Relaxed structures from a DFT study of Ga on Si's site at the coherent twin boundary on (111) in SiC (F-43m)

They can include metastable forms and reference structures, such as a clean host or a free molecule. Learned potentials proposed many of the starting structures, and made any amorphous part.

A guest at one site (C168GaSi167, charge -1), relaxed in r2SCAN:
336
Lattice="9.2414 -5.3355 0 0 10.671 0 0 0 35.2273" pbc="T T T"
C 4.617 -2.665 1.87
C 7.701 -2.668 1.874
C 0 0.001 1.875
C 3.08 0.001 1.874
C 6.161 0.001 1.876
C 1.541 2.667 1.874
C 4.625 2.671 1.87
C 7.702 2.669 1.874
C 0 5.331 1.87
C 3.081 5.336 1.876
C 6.162 5.337 1.874
C 1.539 8.004 1.874
Si 6.156 -3.554 2.505
Si 1.539 -0.888 2.515
Si 4.619 -0.887 2.51
Si 7.701 -0.891 2.51
Si 0 1.778 2.515
Si 3.086 1.782 2.505
Si 6.163 1.78 2.51
Si 1.54 4.444 2.51
Si 4.623 4.448 2.51
Si 7.702 4.447 2.515
Si 0 7.109 2.505
Si 3.078 7.116 2.51
C 6.15 -3.55 4.375
C 1.539 -0.888 4.392
C 4.618 -0.886 4.391
C 7.7 -0.893 4.391
C 0 1.777 4.392
C 3.091 1.785 4.375
C 6.165 1.78 4.391
C 1.541 4.443 4.391
C 4.624 4.45 4.391
C 7.703 4.448 4.392
C 0 7.102 4.375
C 3.076 7.116 4.391
Si 7.688 -4.438 5.029
Si 3.075 -1.775 5.027
Si 6.156 -1.778 5.023
Si 1.553 0.897 5.029
Si 4.623 0.894 5.023
Si 7.704 0.886 5.023
Si 0 3.551 5.027
Si 3.085 3.558 5.023
Si 6.167 3.561 5.027
Si 1.538 6.221 5.023
Si 4.618 6.23 5.023
Si 0 8.878 5.029
C 7.612 -4.394 6.871
C 3.075 -1.775 6.909
C 6.148 -1.765 6.908
C 1.629 0.941 6.871
C 4.638 0.895 6.908
C 7.697 0.872 6.908
C 0 3.551 6.909
C 3.094 3.57 6.908
C 6.167 3.561 6.909
C 1.545 6.208 6.908
C 4.603 6.23 6.908
C 0 8.79 6.871
Si 4.613 -2.663 7.535
Si 7.685 -2.672 7.53
Ga 0 0.001 7.541
Si 3.084 0.017 7.53
Si 6.161 0.001 7.536
Si 1.556 2.663 7.53
Si 4.628 2.673 7.535
Si 7.713 2.657 7.53
Si 0 5.328 7.535
Si 3.08 5.336 7.536
Si 6.157 5.352 7.53
Si 1.528 7.993 7.53
C 4.619 -2.666 9.434
C 7.699 -2.669 9.433
C 3.079 0.003 9.433
C 6.161 0.001 9.435
C 1.542 2.666 9.433
C 4.622 2.669 9.434
C 7.704 2.668 9.433
C 0 5.335 9.434
C 3.08 5.336 9.435
C 6.162 5.339 9.433
C 1.537 8.003 9.433
C 0 0.001 9.545
Si 3.076 -1.775 10.049
Si 0 3.553 10.049
Si 6.165 3.56 10.049
Si 7.709 -4.45 10.069
Si 6.162 -1.78 10.053
Si 1.532 0.885 10.069
Si 4.618 0.89 10.053
Si 7.702 0.892 10.053
Si 3.079 3.555 10.053
Si 1.539 6.228 10.053
Si 4.623 6.225 10.053
Si 0 8.902 10.069
C 3.079 -1.777 11.947
C 6.159 -1.778 11.949
C 4.622 0.891 11.949
C 7.702 0.888 11.949
C 0 3.556 11.947
C 3.082 3.558 11.949
C 6.162 3.558 11.947
C 1.539 6.224 11.949
C 4.619 6.227 11.949
C 7.691 -4.44 11.967
C 1.55 0.896 11.967
C 0 8.882 11.967
Si 6.158 -3.555 12.578
Si 1.539 -0.888 12.574
Si 4.619 -0.888 12.569
Si 7.701 -0.89 12.569
Si 0 1.778 12.574
Si 3.083 1.781 12.578
Si 6.162 1.78 12.569
Si 1.54 4.445 12.569
Si 4.622 4.448 12.569
Si 7.702 4.448 12.574
Si 0 7.111 12.578
Si 3.079 7.115 12.569
C 6.157 -3.554 14.472
C 1.541 -0.889 14.47
C 4.62 -0.888 14.465
C 7.701 -0.89 14.465
C 0 1.78 14.47
C 3.084 1.781 14.472
C 6.162 1.779 14.465
C 1.54 4.446 14.465
C 4.621 4.447 14.465
C 7.7 4.446 14.47
C 0 7.11 14.472
C 3.079 7.115 14.465
Si 4.618 -2.666 15.089
Si 7.7 -2.667 15.089
Si 0 0.001 15.089
Si 3.081 0.001 15.089
Si 6.161 0.001 15.086
Si 1.541 2.668 15.089
Si 4.623 2.67 15.089
Si 7.702 2.668 15.089
Si 0 5.334 15.089
Si 3.08 5.336 15.086
Si 6.16 5.337 15.089
Si 1.539 8.003 15.089
C 4.619 -2.666 16.983
C 7.701 -2.667 16.983
C 0 0 16.983
C 3.081 0.001 16.983
C 6.161 0 16.98
C 1.54 2.668 16.983
C 4.622 2.669 16.983
C 7.701 2.668 16.983
C 0 5.334 16.983
C 3.08 5.336 16.98
C 6.16 5.336 16.983
C 1.54 8.003 16.983
Si 7.701 -4.446 17.605
Si 3.08 -1.778 17.605
Si 6.16 -1.778 17.604
Si 1.54 0.89 17.605
Si 4.621 0.89 17.604
Si 7.701 0.889 17.604
Si 0 3.557 17.605
Si 3.081 3.558 17.604
Si 6.161 3.558 17.605
Si 1.54 6.225 17.604
Si 4.62 6.226 17.604
Si 0 8.893 17.605
C 7.701 -4.446 19.497
C 3.08 -1.778 19.497
C 6.16 -1.778 19.496
C 1.54 0.89 19.497
C 4.621 0.89 19.496
C 7.701 0.889 19.496
C 0 3.557 19.497
C 3.081 3.558 19.496
C 6.161 3.558 19.497
C 1.54 6.225 19.496
C 4.62 6.225 19.496
C 0 8.893 19.497
Si 6.161 -3.556 20.12
Si 1.54 -0.889 20.121
Si 4.62 -0.889 20.121
Si 7.701 -0.889 20.121
Si 0 1.779 20.121
Si 3.08 1.779 20.12
Si 6.161 1.779 20.121
Si 1.54 4.447 20.121
Si 4.621 4.447 20.121
Si 7.701 4.447 20.121
Si 0 7.114 20.12
Si 3.08 7.114 20.121
C 6.161 -3.557 22.01
C 1.54 -0.889 22.011
C 4.621 -0.889 22.011
C 7.701 -0.889 22.011
C 0 1.779 22.011
C 3.08 1.779 22.01
C 6.161 1.779 22.011
C 1.54 4.447 22.011
C 4.621 4.447 22.011
C 7.701 4.447 22.011
C 0 7.114 22.01
C 3.08 7.114 22.011
Si 4.621 -2.667 22.636
Si 7.701 -2.667 22.636
Si 0 0 22.636
Si 3.08 0 22.636
Si 6.161 0 22.636
Si 1.54 2.668 22.636
Si 4.621 2.668 22.636
Si 7.701 2.668 22.636
Si 0 5.336 22.636
Si 3.08 5.336 22.636
Si 6.161 5.336 22.636
Si 1.54 8.004 22.636
C 4.621 -2.667 24.524
C 7.701 -2.667 24.524
C 0 0 24.524
C 3.08 0 24.524
C 6.161 0 24.524
C 1.54 2.668 24.524
C 4.621 2.668 24.524
C 7.701 2.668 24.524
C 0 5.336 24.524
C 3.08 5.336 24.524
C 6.161 5.336 24.524
C 1.54 8.004 24.524
Si 7.701 -4.446 25.156
Si 3.08 -1.778 25.156
Si 6.161 -1.778 25.156
Si 1.54 0.89 25.156
Si 4.621 0.89 25.156
Si 7.701 0.89 25.156
Si 0 3.557 25.156
Si 3.08 3.557 25.156
Si 6.161 3.557 25.156
Si 1.54 6.225 25.156
Si 4.621 6.225 25.156
Si 0 8.893 25.156
C 7.701 -4.446 27.047
C 3.081 -1.778 27.048
C 6.161 -1.778 27.047
C 1.54 0.89 27.047
C 4.621 0.89 27.047
C 7.701 0.89 27.047
C 0 3.557 27.048
C 3.081 3.557 27.047
C 6.161 3.557 27.048
C 1.54 6.225 27.047
C 4.621 6.225 27.047
C 0 8.893 27.047
Si 4.621 -2.667 27.675
Si 7.701 -2.667 27.675
Si 0 0 27.675
Si 3.081 0 27.675
Si 6.161 0 27.675
Si 1.54 2.668 27.675
Si 4.621 2.668 27.675
Si 7.701 2.668 27.675
Si 0 5.336 27.675
Si 3.081 5.336 27.675
Si 6.161 5.336 27.675
Si 1.54 8.004 27.675
C 4.621 -2.667 29.559
C 7.701 -2.667 29.559
C 0 0 29.559
C 3.081 0 29.559
C 6.161 0 29.559
C 1.54 2.668 29.559
C 4.621 2.668 29.559
C 7.701 2.668 29.559
C 0 5.336 29.559
C 3.081 5.336 29.559
C 6.161 5.336 29.559
C 1.54 8.004 29.559
Si 6.161 -3.557 30.191
Si 1.54 -0.889 30.191
Si 4.621 -0.889 30.191
Si 7.701 -0.889 30.191
Si 0 1.779 30.191
Si 3.081 1.779 30.191
Si 6.161 1.779 30.191
Si 1.54 4.447 30.191
Si 4.621 4.447 30.191
Si 7.701 4.447 30.191
Si 0 7.114 30.191
Si 3.081 7.114 30.191
C 6.161 -3.557 32.074
C 1.54 -0.889 32.073
C 4.621 -0.889 32.073
C 7.701 -0.889 32.073
C 0 1.779 32.073
C 3.081 1.779 32.074
C 6.161 1.779 32.073
C 1.54 4.447 32.073
C 4.621 4.447 32.073
C 7.702 4.447 32.073
C 0 7.114 32.074
C 3.081 7.114 32.073
Si 7.701 -4.446 32.707
Si 3.08 -1.778 32.706
Si 6.161 -1.778 32.707
Si 1.54 0.89 32.707
Si 4.621 0.89 32.707
Si 7.701 0.89 32.707
Si 0 3.557 32.706
Si 3.081 3.558 32.707
Si 6.162 3.558 32.706
Si 1.54 6.225 32.707
Si 4.621 6.225 32.707
Si 0 8.893 32.707
C 7.702 -4.446 34.587
C 3.08 -1.777 34.585
C 6.161 -1.778 34.588
C 1.54 0.89 34.587
C 4.621 0.89 34.588
C 7.701 0.89 34.588
C 0 3.556 34.585
C 3.081 3.558 34.588
C 6.162 3.558 34.585
C 1.54 6.225 34.588
C 4.621 6.225 34.588
C 0 8.893 34.587
Si 4.619 -2.666 35.22
Si 7.702 -2.668 35.222
Si 0 0.001 35.224
Si 3.08 0.001 35.222
Si 6.161 0.001 35.223
Si 1.54 2.668 35.222
Si 4.623 2.669 35.22
Si 7.702 2.669 35.222
Si 0 5.334 35.22
Si 3.081 5.336 35.223
Si 6.162 5.336 35.222
Si 1.54 8.004 35.222

A guest at one site (C168GaSi167, charge -1), relaxed in r2SCAN:
336
Lattice="9.2414 -5.3355 0 0 10.671 0 0 0 35.2273" pbc="T T T"
C 4.62 -2.667 1.873
C 7.701 -2.667 1.874
C 0 0.001 1.875
C 3.08 0.001 1.875
C 6.161 0.001 1.873
C 1.54 2.668 1.875
C 4.62 2.668 1.874
C 7.702 2.668 1.873
C 0 5.335 1.873
C 3.081 5.335 1.873
C 6.161 5.336 1.873
C 1.54 8.004 1.874
Si 6.16 -3.556 2.508
Si 1.54 -0.888 2.511
Si 4.621 -0.889 2.509
Si 7.7 -0.889 2.508
Si 0.001 1.779 2.511
Si 3.08 1.779 2.511
Si 6.162 1.78 2.508
Si 1.54 4.447 2.509
Si 4.622 4.447 2.508
Si 7.701 4.447 2.509
Si 0 7.114 2.508
Si 3.08 7.114 2.508
C 6.159 -3.555 4.386
C 1.54 -0.888 4.39
C 4.62 -0.889 4.388
C 7.699 -0.888 4.386
C 0 1.779 4.39
C 3.08 1.779 4.39
C 6.162 1.78 4.386
C 1.54 4.446 4.388
C 4.623 4.448 4.386
C 7.701 4.447 4.388
C 0 7.113 4.386
C 3.08 7.113 4.386
Si 7.699 -4.444 5.022
Si 6.16 -1.777 5.024
Si 9.239 -1.777 5.022
Si 1.54 0.89 5.035
Si 4.622 0.891 5.022
Si 7.701 0.89 5.022
Si 3.083 3.558 5.022
Si 6.162 3.558 5.024
Si 1.54 6.224 5.024
Si 4.621 6.225 5.022
Si 0 8.891 5.022
Si 3.08 8.891 5.022
C 7.695 -4.443 6.895
C 6.16 -1.777 6.904
C 9.236 -1.774 6.895
C 1.54 0.89 6.915
C 4.626 0.892 6.895
C 7.701 0.89 6.901
C 3.085 3.561 6.895
C 6.162 3.558 6.904
C 9.24 3.551 6.895
C 1.54 6.224 6.904
C 4.62 6.225 6.901
C 3.081 8.887 6.895
Si 7.703 -2.668 7.54
Si 3.092 -0.006 7.547
Si 6.162 0.002 7.543
Si 9.24 0.001 7.543
Si 1.54 2.682 7.547
Si 4.619 2.667 7.54
Si 7.701 2.667 7.543
Si 3.082 5.337 7.543
Si 6.159 5.337 7.543
Si 9.23 5.329 7.547
Si 1.54 8.006 7.54
Si 4.62 8.002 7.543
C 7.705 -2.67 9.43
C 3.17 -0.051 9.395
C 6.178 -0.002 9.433
C 9.235 0.017 9.433
C 4.616 2.666 9.43
C 7.69 2.655 9.433
C 1.54 2.772 9.395
C 6.143 5.333 9.433
C 9.151 5.284 9.395
C 3.086 5.352 9.433
C 1.54 8.009 9.43
C 4.631 7.99 9.433
Si 3.093 -1.774 10.048
Si 4.623 0.877 10.048
Si 0.009 3.567 10.048
Si 3.07 3.567 10.048
Si 9.228 3.562 10.048
Si 7.698 6.212 10.048
Si 6.166 -1.781 10.053
Ga 1.54 0.89 10.067
Si 7.701 0.89 10.057
Si 6.155 3.554 10.053
Si 1.54 6.232 10.053
Si 4.62 6.225 10.057
C 7.702 -4.445 11.947
C 3.079 -1.777 11.947
C 6.161 -1.778 11.946
C 4.619 0.89 11.947
C 7.701 0.89 11.95
C 0 3.556 11.947
C 3.08 3.556 11.947
C 6.16 3.557 11.946
C 1.54 6.226 11.946
C 4.62 6.225 11.95
C 0 8.894 11.947
C 1.54 0.89 12.064
Si 6.164 -3.558 12.569
Si 1.54 -0.88 12.585
Si 4.618 -0.887 12.567
Si 7.703 -0.891 12.569
Si 0.007 1.774 12.585
Si 3.072 1.774 12.585
Si 6.157 1.778 12.569
Si 1.54 4.444 12.567
Si 4.618 4.444 12.569
Si 7.703 4.448 12.567
Si 0 7.118 12.569
Si 3.079 7.118 12.569
C 6.16 -3.555 14.466
C 9.231 -3.551 14.484
C 4.619 -0.888 14.465
C 7.699 -0.889 14.466
C 3.09 1.785 14.484
C 6.161 1.78 14.466
C 1.54 4.446 14.465
C 4.622 4.447 14.466
C 7.701 4.447 14.465
C 0 7.113 14.466
C 3.079 7.113 14.466
C 1.54 9.77 14.484
Si 4.619 -2.667 15.085
Si 7.698 -2.666 15.094
Si 0.001 0.001 15.09
Si 3.079 0.001 15.09
Si 6.159 0.001 15.085
Si 1.54 2.667 15.09
Si 4.623 2.67 15.094
Si 7.702 2.669 15.085
Si -0.001 5.335 15.085
Si 3.08 5.335 15.085
Si 6.161 5.337 15.085
Si 1.54 8 15.094
C 9.24 -5.336 16.986
C 4.619 -2.667 16.981
C 7.697 -2.665 16.988
C 3.081 0 16.986
C 6.16 0.001 16.981
C 1.54 2.669 16.986
C 4.624 2.67 16.988
C 7.702 2.668 16.981
C -0.001 5.335 16.981
C 3.08 5.335 16.981
C 6.161 5.336 16.981
C 1.54 7.999 16.988
Si 7.7 -4.445 17.605
Si 3.079 -1.779 17.605
Si 6.158 -1.777 17.605
Si 9.24 -1.778 17.605
Si 1.54 0.89 17.605
Si 4.621 0.89 17.605
Si 7.701 0.89 17.602
Si 3.081 3.557 17.605
Si 6.163 3.559 17.605
Si 1.54 6.223 17.605
Si 4.62 6.225 17.602
Si 0 8.892 17.605
C 7.7 -4.446 19.498
C 3.08 -1.779 19.499
C 6.159 -1.777 19.499
C 1.54 0.89 19.499
C 4.621 0.89 19.498
C 7.701 0.89 19.497
C -0.001 3.557 19.498
C 3.08 3.557 19.498
C 6.162 3.558 19.499
C 1.54 6.223 19.499
C 4.62 6.225 19.497
C 0 8.892 19.498
Si 6.16 -3.556 20.12
Si 1.54 -0.889 20.121
Si 4.62 -0.889 20.121
Si 7.7 -0.889 20.12
Si -0.001 1.779 20.121
Si 3.08 1.779 20.12
Si 6.161 1.779 20.12
Si 1.54 4.446 20.121
Si 4.621 4.447 20.12
Si 7.701 4.447 20.121
Si 0 7.114 20.12
Si 3.08 7.114 20.12
C 6.16 -3.557 22.012
C 1.54 -0.889 22.012
C 4.62 -0.889 22.013
C 7.701 -0.889 22.012
C 0 1.779 22.012
C 3.08 1.779 22.012
C 6.161 1.779 22.012
C 1.54 4.446 22.013
C 4.621 4.447 22.012
C 7.701 4.447 22.013
C 0 7.114 22.012
C 3.08 7.114 22.012
Si 4.62 -2.668 22.636
Si 7.701 -2.667 22.636
Si 0 0 22.636
Si 3.08 0 22.636
Si 6.161 0 22.636
Si 1.54 2.668 22.636
Si 4.621 2.668 22.636
Si 7.701 2.668 22.636
Si 0 5.336 22.636
Si 3.08 5.336 22.636
Si 6.161 5.336 22.636
Si 1.54 8.003 22.636
C 4.62 -2.668 24.525
C 7.701 -2.668 24.525
C 0 0 24.525
C 3.08 0 24.525
C 6.161 0 24.525
C 1.54 2.668 24.525
C 4.621 2.668 24.525
C 7.701 2.668 24.525
C 0 5.336 24.525
C 3.08 5.336 24.525
C 6.161 5.336 24.525
C 1.54 8.003 24.525
Si 7.701 -4.446 25.156
Si 3.08 -1.778 25.156
Si 6.161 -1.778 25.156
Si 1.54 0.889 25.156
Si 4.621 0.889 25.156
Si 7.701 0.889 25.156
Si 0 3.557 25.156
Si 3.08 3.557 25.156
Si 6.161 3.557 25.156
Si 1.54 6.225 25.156
Si 4.621 6.225 25.156
Si 0 8.893 25.156
C 7.701 -4.446 27.049
C 3.08 -1.778 27.049
C 6.161 -1.778 27.049
C 1.54 0.889 27.049
C 4.621 0.889 27.049
C 7.701 0.889 27.049
C 0 3.557 27.049
C 3.08 3.557 27.049
C 6.161 3.557 27.049
C 1.54 6.225 27.049
C 4.621 6.225 27.049
C 0 8.893 27.049
Si 4.621 -2.668 27.675
Si 7.701 -2.668 27.675
Si 0 0 27.675
Si 3.081 0 27.675
Si 6.161 0 27.675
Si 1.54 2.668 27.675
Si 4.621 2.668 27.675
Si 7.701 2.668 27.675
Si 0 5.336 27.675
Si 3.08 5.336 27.675
Si 6.161 5.336 27.675
Si 1.54 8.003 27.675
C 4.621 -2.668 29.56
C 7.701 -2.668 29.56
C 0 0 29.56
C 3.081 0 29.56
C 6.161 0 29.56
C 1.54 2.668 29.56
C 4.621 2.668 29.56
C 7.701 2.668 29.56
C 0 5.336 29.56
C 3.081 5.336 29.56
C 6.161 5.336 29.56
C 1.54 8.004 29.56
Si 6.161 -3.557 30.19
Si 1.54 -0.889 30.19
Si 4.621 -0.889 30.19
Si 7.701 -0.889 30.19
Si 0 1.779 30.19
Si 3.081 1.779 30.19
Si 6.161 1.779 30.19
Si 1.54 4.447 30.19
Si 4.621 4.446 30.19
Si 7.701 4.446 30.19
Si 0 7.114 30.19
Si 3.081 7.114 30.19
C 6.161 -3.557 32.074
C 1.54 -0.889 32.074
C 4.621 -0.889 32.074
C 7.701 -0.889 32.074
C 0 1.779 32.074
C 3.081 1.779 32.074
C 6.161 1.779 32.074
C 1.54 4.447 32.074
C 4.621 4.447 32.074
C 7.701 4.447 32.074
C 0 7.114 32.074
C 3.081 7.114 32.074
Si 7.701 -4.446 32.705
Si 3.081 -1.778 32.705
Si 6.161 -1.778 32.705
Si 1.54 0.89 32.706
Si 4.621 0.89 32.705
Si 7.701 0.89 32.705
Si 0 3.557 32.705
Si 3.081 3.557 32.705
Si 6.161 3.557 32.705
Si 1.54 6.225 32.705
Si 4.621 6.225 32.705
Si 0 8.893 32.705
C 7.702 -4.446 34.588
C 3.08 -1.778 34.588
C 6.161 -1.778 34.588
C 1.54 0.89 34.588
C 4.621 0.89 34.588
C 7.701 0.89 34.587
C 0 3.557 34.588
C 3.08 3.557 34.588
C 6.161 3.557 34.588
C 1.54 6.225 34.588
C 4.621 6.225 34.587
C 0 8.893 34.588
Si 4.621 -2.667 35.22
Si 7.702 -2.667 35.221
Si 0 0.001 35.221
Si 3.08 0.001 35.221
Si 6.161 0.001 35.22
Si 1.54 2.668 35.221
Si 4.621 2.668 35.221
Si 7.701 2.668 35.22
Si 0 5.336 35.22
Si 3.081 5.336 35.22
Si 6.161 5.336 35.22
Si 1.54 8.004 35.221

A guest at one site (C168GaSi167, charge -1), relaxed in r2SCAN:
336
Lattice="9.2414 -5.3355 0 0 10.671 0 0 0 35.2273" pbc="T T T"
Si 0.001 0.001 -0.001
Si 3.08 0.001 -0.001
Si 1.54 2.667 -0.001
C 4.617 -2.666 1.875
C 7.69 -2.661 1.859
C 0.002 0.001 1.876
C 3.079 0.001 1.877
C 6.158 0.003 1.875
C 9.24 -0.004 1.875
C 1.54 2.666 1.877
C 4.632 2.675 1.859
C 7.705 2.669 1.875
C 3.082 5.332 1.875
C 6.164 5.339 1.875
C 1.54 7.991 1.859
Si 6.159 -3.552 2.508
Si 9.228 -3.549 2.513
Si 4.615 -0.886 2.511
Si 7.696 -0.889 2.508
Si 3.094 1.787 2.513
Si 6.163 1.783 2.508
Si 1.54 4.441 2.511
Si 4.626 4.447 2.508
Si 7.707 4.45 2.511
Si 0.003 7.11 2.508
Si 3.078 7.11 2.508
Si 1.54 9.767 2.513
C 9.152 -3.505 4.356
C 4.616 -0.886 4.394
C 7.689 -0.876 4.393
C 3.17 1.831 4.356
C 6.178 1.784 4.393
C 9.237 1.762 4.393
C 1.54 4.441 4.394
C 7.706 4.45 4.394
C 4.633 4.459 4.393
C 3.085 7.097 4.393
C 6.144 7.119 4.393
C 1.54 9.679 4.356
Si 7.698 -4.431 5.01
Si 6.154 -1.774 5.017
Si 9.227 -1.782 5.01
Ga 1.54 0.89 5.019
Si 4.624 0.904 5.01
Si 7.701 0.89 5.017
Si 3.095 3.553 5.01
Si 6.168 3.561 5.017
Si 1.54 6.217 5.017
Si 4.621 6.225 5.017
Si 0.011 8.883 5.01
Si 3.07 8.883 5.01
C 7.702 -4.445 6.909
C 3.08 -1.777 6.909
C 6.16 -1.778 6.91
C 4.62 0.89 6.909
C 7.701 0.89 6.91
C 0 3.556 6.909
C 3.08 3.557 6.909
C 6.162 3.558 6.91
C 1.54 6.225 6.91
C 4.621 6.225 6.91
C 0.001 8.894 6.909
C 1.54 0.89 7.021
Si 4.617 -2.665 7.534
Si 7.703 -2.669 7.535
Si 0.008 0.005 7.549
Si 3.072 0.005 7.549
Si 6.158 0.002 7.534
Si 1.54 2.659 7.549
Si 4.618 2.667 7.535
Si 7.704 2.67 7.534
Si 0 5.332 7.534
Si 3.08 5.332 7.534
Si 6.164 5.338 7.534
Si 1.54 8.007 7.535
C 4.621 -2.668 9.436
C 7.702 -2.668 9.437
C 6.162 0 9.436
C 4.619 2.668 9.437
C 7.7 2.667 9.436
C 0 5.337 9.436
C 3.081 5.337 9.436
C 6.159 5.336 9.436
C 1.54 8.005 9.437
C 3.091 -0.005 9.453
C 1.54 2.68 9.452
C 9.231 5.33 9.453
Si 3.083 -1.778 10.06
Si 6.162 -1.779 10.054
Si 1.54 0.89 10.051
Si 4.622 0.888 10.06
Si 7.701 0.89 10.054
Si 0.001 3.56 10.06
Si 3.079 3.56 10.06
Si 6.16 3.557 10.054
Si 9.239 3.557 10.06
Si 1.54 6.226 10.054
Si 4.62 6.225 10.054
Si 7.699 6.224 10.06
C 6.16 -1.778 11.95
C 7.701 0.89 11.95
C 6.161 3.558 11.95
C 1.54 6.225 11.95
C 4.62 6.225 11.95
C 7.699 -4.444 11.954
C 9.239 -1.777 11.954
C 1.54 0.89 11.951
C 4.623 0.891 11.954
C 3.082 3.559 11.954
C 0 8.89 11.954
C 3.08 8.89 11.954
Si 6.16 -3.556 12.573
Si 1.54 -0.889 12.572
Si 4.62 -0.889 12.573
Si 7.7 -0.888 12.573
Si 0 1.779 12.572
Si 3.08 1.779 12.572
Si 6.162 1.78 12.573
Si 1.54 4.446 12.573
Si 4.622 4.447 12.573
Si 7.701 4.447 12.573
Si 0 7.113 12.573
Si 3.08 7.113 12.573
C 6.16 -3.556 14.466
C 1.54 -0.889 14.466
C 4.62 -0.889 14.466
C 7.7 -0.888 14.466
C 0 1.779 14.466
C 3.08 1.779 14.466
C 6.161 1.78 14.466
C 1.54 4.447 14.466
C 4.621 4.447 14.466
C 7.701 4.447 14.466
C 0 7.114 14.466
C 3.08 7.114 14.466
Si 4.62 -2.667 15.089
Si 7.701 -2.667 15.088
Si 0 0.001 15.088
Si 3.08 0.001 15.088
Si 6.16 0.001 15.089
Si 1.54 2.668 15.088
Si 4.621 2.668 15.088
Si 7.701 2.668 15.089
Si 0 5.336 15.089
Si 3.08 5.336 15.089
Si 6.161 5.336 15.089
Si 1.54 8.003 15.088
C 4.62 -2.667 16.981
C 7.701 -2.667 16.98
C 0 0 16.98
C 3.08 0 16.98
C 6.161 0.001 16.981
C 1.54 2.668 16.98
C 4.621 2.668 16.98
C 7.701 2.668 16.981
C 0 5.336 16.981
C 3.08 5.336 16.981
C 6.161 5.336 16.981
C 1.54 8.004 16.98
Si 7.701 -4.446 17.605
Si 3.08 -1.778 17.605
Si 6.161 -1.778 17.605
Si 1.54 0.89 17.605
Si 4.62 0.89 17.605
Si 7.701 0.89 17.605
Si 0 3.557 17.605
Si 3.08 3.557 17.605
Si 6.161 3.557 17.605
Si 1.54 6.225 17.605
Si 4.62 6.225 17.605
Si 0 8.893 17.605
C 7.701 -4.446 19.495
C 3.08 -1.778 19.495
C 6.161 -1.778 19.495
C 1.54 0.89 19.495
C 4.62 0.89 19.495
C 7.701 0.89 19.495
C 0 3.557 19.495
C 3.08 3.557 19.495
C 6.161 3.557 19.495
C 1.54 6.225 19.495
C 4.62 6.225 19.495
C 0 8.893 19.495
Si 6.161 -3.557 20.121
Si 1.54 -0.889 20.121
Si 4.62 -0.889 20.12
Si 7.701 -0.889 20.121
Si 0 1.779 20.121
Si 3.08 1.779 20.121
Si 6.161 1.779 20.121
Si 1.54 4.447 20.12
Si 4.621 4.447 20.121
Si 7.701 4.447 20.12
Si 0 7.114 20.121
Si 3.08 7.114 20.121
C 6.161 -3.557 22.009
C 1.54 -0.889 22.009
C 4.621 -0.889 22.009
C 7.701 -0.889 22.009
C 0 1.779 22.009
C 3.08 1.779 22.009
C 6.161 1.779 22.009
C 1.54 4.447 22.009
C 4.621 4.447 22.009
C 7.701 4.447 22.009
C 0 7.114 22.009
C 3.08 7.114 22.009
Si 4.621 -2.667 22.636
Si 7.701 -2.667 22.636
Si 0 0 22.636
Si 3.08 0 22.636
Si 6.161 0 22.636
Si 1.54 2.668 22.636
Si 4.621 2.668 22.636
Si 7.701 2.668 22.636
Si 0 5.336 22.636
Si 3.08 5.336 22.636
Si 6.161 5.336 22.636
Si 1.54 8.004 22.636
C 4.621 -2.668 24.522
C 7.701 -2.668 24.522
C 0 0 24.522
C 3.081 0 24.522
C 6.161 0 24.522
C 1.54 2.668 24.522
C 4.621 2.668 24.522
C 7.701 2.668 24.522
C 0 5.336 24.522
C 3.08 5.336 24.522
C 6.161 5.336 24.522
C 1.54 8.004 24.522
Si 7.701 -4.446 25.156
Si 3.08 -1.778 25.156
Si 6.161 -1.778 25.156
Si 1.54 0.889 25.156
Si 4.621 0.89 25.156
Si 7.701 0.889 25.156
Si 0 3.557 25.156
Si 3.081 3.557 25.156
Si 6.161 3.557 25.156
Si 1.54 6.225 25.156
Si 4.621 6.225 25.156
Si 0 8.893 25.156
C 7.701 -4.446 27.046
C 3.081 -1.778 27.046
C 6.161 -1.778 27.046
C 1.54 0.889 27.045
C 4.621 0.89 27.046
C 7.701 0.889 27.045
C 0 3.557 27.046
C 3.081 3.557 27.046
C 6.161 3.557 27.046
C 1.54 6.225 27.046
C 4.621 6.225 27.045
C 0 8.893 27.046
Si 4.621 -2.668 27.675
Si 7.701 -2.667 27.675
Si 0 0 27.675
Si 3.08 0 27.675
Si 6.161 0 27.675
Si 1.54 2.668 27.675
Si 4.621 2.668 27.675
Si 7.701 2.668 27.675
Si 0 5.336 27.675
Si 3.081 5.336 27.675
Si 6.161 5.336 27.675
Si 1.54 8.004 27.675
C 4.621 -2.668 29.557
C 7.701 -2.667 29.558
C 0.001 0 29.557
C 3.08 0 29.557
C 6.161 0 29.557
C 1.54 2.668 29.557
C 4.621 2.668 29.558
C 7.701 2.668 29.557
C 0 5.336 29.557
C 3.081 5.336 29.557
C 6.161 5.336 29.557
C 1.54 8.004 29.558
Si 6.161 -3.557 30.191
Si 1.54 -0.889 30.191
Si 4.62 -0.889 30.19
Si 7.701 -0.889 30.191
Si 0 1.779 30.191
Si 3.081 1.779 30.191
Si 6.161 1.779 30.191
Si 1.54 4.446 30.19
Si 4.621 4.447 30.191
Si 7.702 4.447 30.19
Si 0 7.114 30.191
Si 3.081 7.114 30.191
C 6.161 -3.557 32.072
C 1.54 -0.889 32.072
C 4.62 -0.888 32.07
C 7.701 -0.889 32.072
C 0 1.779 32.072
C 3.08 1.779 32.072
C 6.161 1.779 32.072
C 1.54 4.445 32.07
C 4.621 4.447 32.072
C 7.702 4.447 32.07
C 0 7.114 32.072
C 3.081 7.114 32.072
Si 7.702 -4.446 32.706
Si 3.08 -1.778 32.706
Si 6.159 -1.777 32.705
Si 1.54 0.89 32.708
Si 4.62 0.89 32.706
Si 7.701 0.89 32.707
Si 0.001 3.557 32.706
Si 3.08 3.557 32.706
Si 6.163 3.559 32.705
Si 1.54 6.223 32.705
Si 4.621 6.225 32.707
Si 0 8.893 32.706
C 7.702 -4.445 34.585
C 3.08 -1.778 34.585
C 6.157 -1.776 34.582
C 1.54 0.89 34.587
C 4.62 0.89 34.585
C 7.701 0.89 34.588
C 0 3.556 34.585
C 3.081 3.556 34.585
C 6.165 3.56 34.582
C 1.54 6.22 34.582
C 4.621 6.225 34.588
C 0.001 8.893 34.585
Si 4.619 -2.666 35.222
Si 7.696 -2.664 35.217
Si 6.159 0.002 35.222
Si 4.626 2.671 35.217
Si 7.704 2.669 35.222
Si 0 5.333 35.222
Si 3.081 5.333 35.222
Si 6.163 5.337 35.222
Si 1.54 7.998 35.217
